Relaxed structures: F-43m BN(100) on Pnma CaSnO3(010)

10 cells of BN(100) on 2 of CaSnO3(010), with [02-1] along [101]; the film is strained by −0.5% and −3.5% in the plane and +1.0% along its normal. The learned potential PET-MAD placed the film on the substrate, for up to three pairs of terminations. DFT then relaxed up to 6 Å on each side of the interface, with the rest of the substrate held and the rest of the film rigid, and the same atoms of each slab alone.

The strained slab of F-43m BN(100) alone (80 B and 80 N atoms), relaxed in r2SCAN+rVV10:
160
Lattice="5.5101 5.6828 0 -5.5101 5.6828 0 0 0 26.88" pbc="T T F"
B 2.044 3.903 6.636
B -1.262 5.042 6.636
B -4.566 6.181 6.633
B 3.151 7.317 6.635
B -0.158 8.448 6.637
N -1.249 2.203 7.062
N 0.934 3.333 7.064
N -2.371 4.471 7.063
N 3.152 4.476 7.063
N -0.152 5.61 7.064
N 5.347 5.609 7.061
N -3.456 6.75 7.062
N 2.042 6.744 7.063
N -1.268 7.881 7.064
N 0.951 9.021 7.062
B -0.708 1.063 7.976
B 1.493 2.199 7.969
B -1.81 3.338 7.968
B 0.391 4.471 7.979
B -2.914 5.61 7.976
B 2.598 5.61 7.971
B -0.708 6.746 7.97
B 1.496 7.883 7.977
B -1.808 9.022 7.977
B 0.393 10.157 7.967
N 0.388 1.639 8.895
N 2.601 2.76 8.89
N -0.707 3.897 8.899
N -4.011 5.032 8.895
N 1.492 5.047 8.894
N -1.818 6.189 8.893
N 3.704 6.173 8.894
N 0.399 7.304 8.895
N 2.594 8.46 8.894
N -0.709 9.595 8.897
B -0.158 2.768 9.802
B -3.464 3.904 9.802
B 2.047 3.902 9.8
B -1.262 5.046 9.8
B 4.25 5.043 9.8
B -4.565 6.177 9.801
B 0.946 6.176 9.801
B -2.363 7.317 9.801
B 3.148 7.315 9.8
B -0.156 8.448 9.801
N -1.26 2.201 10.713
N 0.944 3.337 10.713
N -2.362 4.474 10.713
N 3.148 4.474 10.713
N -0.158 5.61 10.713
N 5.352 5.61 10.713
N -3.464 6.747 10.713
N 2.046 6.747 10.713
N -1.26 7.883 10.713
N 0.944 9.02 10.713
B -0.709 1.064 11.623
B 1.495 2.201 11.623
B -1.811 3.337 11.623
B 0.393 4.474 11.623
B -2.913 5.61 11.623
B 2.597 5.61 11.623
B -0.709 6.747 11.623
B 1.495 7.883 11.623
B -1.811 9.02 11.623
B 0.393 10.156 11.623
N 0.393 1.632 12.536
N 2.597 2.769 12.536
N -0.709 3.905 12.536
N -4.015 5.042 12.536
N 1.495 5.042 12.536
N -1.811 6.178 12.536
N 3.699 6.178 12.536
N 0.393 7.315 12.536
N 2.597 8.452 12.536
N -0.709 9.588 12.536
B -0.158 2.769 13.446
B -3.464 3.905 13.446
B 2.046 3.905 13.446
B -1.26 5.042 13.446
B 4.25 5.042 13.446
B -4.566 6.178 13.446
B 0.944 6.178 13.446
B -2.362 7.315 13.446
B 3.148 7.315 13.446
B -0.158 8.452 13.446
N -1.26 2.201 14.36
N 0.944 3.337 14.36
N -2.362 4.474 14.36
N 3.148 4.474 14.36
N -0.158 5.61 14.36
N 5.352 5.61 14.36
N -3.464 6.747 14.36
N 2.046 6.747 14.36
N -1.26 7.883 14.36
N 0.944 9.02 14.36
B -0.709 1.064 15.269
B 1.495 2.201 15.269
B -1.811 3.337 15.269
B 0.393 4.474 15.269
B -2.913 5.61 15.269
B 2.597 5.61 15.269
B -0.709 6.747 15.269
B 1.495 7.883 15.269
B -1.811 9.02 15.269
B 0.393 10.156 15.269
N 0.393 1.632 16.183
N 2.597 2.769 16.183
N -0.709 3.905 16.183
N -4.015 5.042 16.183
N 1.495 5.042 16.183
N -1.811 6.178 16.183
N 3.699 6.178 16.183
N 0.393 7.315 16.183
N 2.597 8.452 16.183
N -0.709 9.588 16.183
B -0.158 2.769 17.08
B -3.464 3.905 17.08
B 2.046 3.905 17.077
B -1.26 5.042 17.077
B 4.25 5.042 17.08
B -4.566 6.178 17.077
B 0.944 6.179 17.08
B -2.362 7.315 17.08
B 3.148 7.315 17.077
B -0.157 8.451 17.077
N -1.27 2.195 17.996
N 0.952 3.342 17.995
N -2.353 4.479 17.995
N 3.138 4.468 17.996
N -0.168 5.605 17.996
N 5.361 5.615 17.995
N -3.474 6.741 17.996
N 2.054 6.752 17.995
N -1.252 7.889 17.995
N 0.934 9.014 17.996
B -0.71 1.063 18.91
B 1.494 2.201 18.902
B -1.812 3.338 18.902
B 0.392 4.473 18.91
B -2.914 5.609 18.91
B 2.596 5.611 18.902
B -0.71 6.747 18.902
B 1.494 7.883 18.91
B -1.812 9.019 18.91
B 0.392 10.157 18.902
N 0.39 1.632 19.829
N 2.596 2.768 19.826
N -0.71 3.904 19.826
N -4.016 5.041 19.826
N 1.492 5.041 19.829
N -1.814 6.178 19.829
N 3.698 6.177 19.826
N 0.392 7.314 19.826
N 2.594 8.451 19.829
N -0.712 9.587 19.829
B -0.161 2.769 20.222
B -3.467 3.906 20.222
B 4.247 5.042 20.222
B 0.941 6.179 20.222
B -2.365 7.315 20.222
